Relaxed crystal structures

Cs2Rb2IrO4 (C2/m), relaxed in r2SCAN:
{"group": "C2/m", "cell": {"a": 10.307, "b": 6.64, "c": 6.396, "beta": 109.43}, "sites": [["Cs", "4i", 0.3868, 0, 0.1708], ["Rb", "4i", 0.1931, 0, 0.5904], ["Ir", "2a", 0, 0, 0], ["O", "8j", 0.1107, 0.2038, 0.1891]]}

CsOsO4 (I41/a), relaxed in r2SCAN:
{"group": "I4_1/a", "origin": 2, "cell": {"a": 6.097, "c": 13.947}, "sites": [["Os", "4a", 0, 0.25, 0.125], ["Cs", "4b", 0, 0.25, 0.625], ["O", "16f", 0.0865, 0.0203, 0.1889]]}

CsFeSiO4 (F-43m), relaxed in r2SCAN:
{"group": "F-43m", "cell": {"a": 8.04}, "sites": [["Fe", "4a", 0, 0, 0], ["Si", "4c", 0.25, 0.25, 0.25], ["Cs", "4b", 0.5, 0.5, 0.5], ["O", "16e", 0.1335, 0.1335, 0.1335]]}

CsFeGeO4 (I-4), relaxed in r2SCAN:
{"group": "I-4", "cell": {"a": 5.798, "c": 8.17}, "sites": [["Fe", "2a", 0, 0, 0], ["Ge", "2c", 0, 0.5, 0.25], ["Cs", "2b", 0, 0, 0.5], ["O", "8g", 0.0561, 0.2575, 0.1298]]}

Cs2PdIrO4 (Amm2), relaxed in r2SCAN:
{"group": "Amm2", "cell": {"a": 5.887, "b": 5.368, "c": 12.423}, "sites": [["Ir", "2a", 0, 0, 0], ["Pd", "2b", 0.5, 0, -0.005], ["Cs", "2a", 0, 0, 0.3109], ["Cs", "2b", 0.5, 0, 0.6815], ["O", "4c", 0.2427, 0, 0.102], ["O", "4c", 0.2342, 0, 0.8928]]}

Cs2PtIrO4 (Amm2), relaxed in r2SCAN:
{"group": "Amm2", "cell": {"a": 5.957, "b": 5.441, "c": 12.293}, "sites": [["Ir", "2a", 0, 0, 0], ["Pt", "2b", 0.5, 0, -0.0058], ["Cs", "2a", 0, 0, 0.3135], ["Cs", "2b", 0.5, 0, 0.6806], ["O", "4c", 0.2435, 0, 0.1013], ["O", "4c", 0.234, 0, 0.8926]]}

Cs2PdAuO4 (Amm2), relaxed in r2SCAN:
{"group": "Amm2", "cell": {"a": 5.989, "b": 5.197, "c": 12.534}, "sites": [["Au", "2a", 0, 0, 0], ["Pd", "2b", 0.5, 0, -0.0045], ["Cs", "2a", 0, 0, 0.3065], ["Cs", "2b", 0.5, 0, 0.6881], ["O", "4c", 0.2548, 0, 0.1018], ["O", "4c", 0.2461, 0, 0.8936]]}

Cs2AuRhO4 (Amm2), relaxed in r2SCAN:
{"group": "Amm2", "cell": {"a": 6.002, "b": 5.216, "c": 12.547}, "sites": [["Rh", "2a", 0, 0, 0], ["Au", "2b", 0.5, 0, -0.0047], ["Cs", "2a", 0, 0, 0.3044], ["Cs", "2b", 0.5, 0, 0.6884], ["O", "4c", 0.2508, 0, 0.1009], ["O", "4c", 0.2412, 0, 0.8944]]}

Cs2PtIrO6 (P-3m1), relaxed in r2SCAN:
{"group": "P-3m1", "cell": {"a": 6.367, "c": 5.328}, "sites": [["Ir", "1a", 0, 0, 0], ["Pt", "1b", 0, 0, 0.5], ["Cs", "2d", "1/3", "2/3", 0.7368], ["O", "6i", 0.1336, -0.1336, 0.2407]]}

Cs2SnIrO6 (P-3m1), relaxed in r2SCAN:
{"group": "P-3m1", "cell": {"a": 6.463, "c": 5.45}, "sites": [["Ir", "1a", 0, 0, 0], ["Sn", "1b", 0, 0, 0.5], ["Cs", "2d", "1/3", "2/3", 0.8042], ["O", "6i", 0.1336, -0.1336, 0.2274]]}

Cs2PtIrO4 (C2/m), relaxed in r2SCAN:
{"group": "C2/m", "cell": {"a": 10.629, "b": 6.349, "c": 5.174, "beta": 89.68}, "sites": [["Ir", "2a", 0, 0, 0], ["Pt", "2c", 0, 0, 0.5], ["Cs", "4i", 0.3443, 0, 0.2553], ["O", "8j", 0.0742, 0.1992, 0.2404]]}

Cs2PdIrO4 (C2/m), relaxed in r2SCAN:
{"group": "C2/m", "cell": {"a": 10.393, "b": 6.532, "c": 5.397, "beta": 90.11}, "sites": [["Ir", "2a", 0, 0, 0], ["Pd", "2c", 0, 0, 0.5], ["Cs", "4i", 0.3409, 0, 0.27], ["O", "8j", 0.0574, 0.2005, 0.2365]]}

Cs2NiIrO6 (P-3m1), relaxed in r2SCAN:
{"group": "P-3m1", "cell": {"a": 6.361, "c": 5.023}, "sites": [["Ir", "1a", 0, 0, 0], ["Ni", "1b", 0, 0, 0.5], ["Cs", "2d", "1/3", "2/3", 0.7266], ["O", "6i", 0.1307, -0.1307, 0.2569]]}

Cs2TlFeO4 (C2221), relaxed in r2SCAN:
{"group": "C222_1", "cell": {"a": 8.574, "b": 8.563, "c": 9.054}, "sites": [["Tl", "4b", 0, 0.2225, 0.25], ["Fe", "4a", 0.2845, 0, 0], ["Cs", "4a", 0.7339, 0, 0], ["Cs", "4b", 0, 0.765, 0.25], ["O", "8c", 0.1797, 0.0629, 0.1688], ["O", "8c", 0.4141, 0.1668, 0.9456]]}
